Relaxed structures: Fm-3m LiI(110) on I-42d CuInTe2(110)

2 cells of LiI(110) on 1 of CuInTe2(110), with [1-12] along [1-11]; the film is strained by +4.0% and +3.9% in the plane and −1.9% along its normal. The learned potential PET-MAD placed the film on the substrate, for up to three pairs of terminations. DFT then relaxed up to 6 Å on each side of the interface, with the rest of the substrate held and the rest of the film rigid, and the same atoms of each slab alone.

The interface (11 Cu, 18 I, 11 In, 18 Li and 22 Te atoms), relaxed in r2SCAN+rVV10:
80
Lattice="7.5997 0 0 -2.5272 7.1672 0 0 0 56" pbc="T T F"
Te 2.294 6.181 7.595
Te -0.016 2.795 7.706
In 7.072 0.182 8.529
Cu 2.158 3.858 8.516
Te 3.759 2.514 9.924
Cu 1.48 7.069 9.859
In -1.269 3.646 10.054
Te -1.065 6.421 10.224
Te 2.629 6.36 12.075
In 2.54 3.551 12.229
Cu -2.525 7.165 12.211
Te -0.084 2.565 12.378
Te -1.348 6.149 14.273
In 3.8 0 14.423
Cu -1.264 3.584 14.423
Te 3.889 2.81 14.573
Te 0.089 2.81 16.468
In 0 0 16.618
Cu 2.536 3.584 16.618
Te 2.452 6.149 16.768
Te 3.715 2.565 18.663
Cu 3.8 0 18.813
In -1.264 3.584 18.813
Te -1.174 6.394 18.964
Te 2.625 6.394 20.858
Cu 0 0 21.008
In 2.536 3.584 21.008
Te -0.084 2.565 21.159
Te -1.348 6.149 23.053
In 3.8 0 23.204
Cu -1.264 3.584 23.204
Te 3.889 2.81 23.354
Te 0.105 2.812 25.226
Cu 2.546 3.603 25.385
In 5.073 7.164 25.4
Te 2.445 6.162 25.565
Te 3.796 2.501 27.34
In -1.228 3.623 27.556
Cu 1.285 7.105 27.665
Te -1.204 6.424 27.761
In 2.574 3.722 29.483
Cu 7.409 0.13 29.637
Te 2.462 6.455 29.839
Te -0.03 2.709 29.91
I 3.809 2.775 31.974
Li 0.929 5.186 32.003
I -1.471 6.512 31.998
Li 6.199 1.02 32.066
Li 2.216 1.19 33.939
Li 4.901 4.778 33.942
I -0.109 2.965 34.003
I 2.422 6.482 34.064
Li 6.185 1.196 36.081
I 3.688 2.925 36.055
Li 1.117 4.728 36.086
I -1.388 6.529 36.086
Li 2.409 1.147 38.143
I -0.123 2.939 38.143
Li 4.945 4.731 38.143
I 2.414 6.523 38.143
Li 6.209 1.147 40.214
I 3.677 2.939 40.214
Li 1.146 4.731 40.214
I -1.386 6.523 40.214
Li 2.409 1.147 42.285
I -0.123 2.939 42.285
Li 4.945 4.731 42.285
I 2.414 6.523 42.285
Li 6.2 1.161 44.239
Li 1.137 4.745 44.239
I 3.674 2.936 44.321
I -1.389 6.519 44.321
I -0.119 2.946 46.36
I 2.417 6.529 46.36
Li 2.422 1.164 46.639
Li 4.959 4.747 46.639
Li 6.216 1.154 48.045
Li 1.153 4.738 48.045
I 3.694 2.945 48.472
I -1.37 6.528 48.472

The strained slab of Fm-3m LiI(110) alone (18 I and 18 Li atoms), relaxed in r2SCAN+rVV10:
36
Lattice="7.5997 0 0 -2.5272 7.1672 0 0 0 30.24" pbc="T T F"
I 3.845 2.811 6.841
I -1.522 6.635 6.874
Li 6.105 1.224 7.341
Li 0.634 5.098 7.44
Li 4.843 4.726 8.649
Li 2.425 1.295 8.75
I -0.067 2.962 8.992
I 2.422 6.459 8.999
I 3.709 2.908 11.028
I -1.393 6.538 11.037
Li 6.151 1.204 11.128
Li 1.036 4.833 11.135
Li 2.41 1.151 13.07
I -0.121 2.942 13.07
Li 4.947 4.734 13.07
I 2.415 6.526 13.07
Li 6.21 1.151 15.141
I 3.678 2.942 15.141
Li 1.147 4.734 15.141
I -1.385 6.526 15.141
Li 2.41 1.151 17.212
I -0.121 2.942 17.212
Li 4.947 4.734 17.212
I 2.415 6.526 17.212
Li 6.202 1.164 19.166
I 3.675 2.938 19.248
Li 1.138 4.748 19.166
I -1.388 6.522 19.248
I -0.118 2.949 21.287
I 2.419 6.532 21.287
Li 2.424 1.167 21.566
Li 4.96 4.75 21.566
Li 6.217 1.157 22.972
Li 1.154 4.741 22.972
I 3.695 2.948 23.399
I -1.368 6.531 23.399
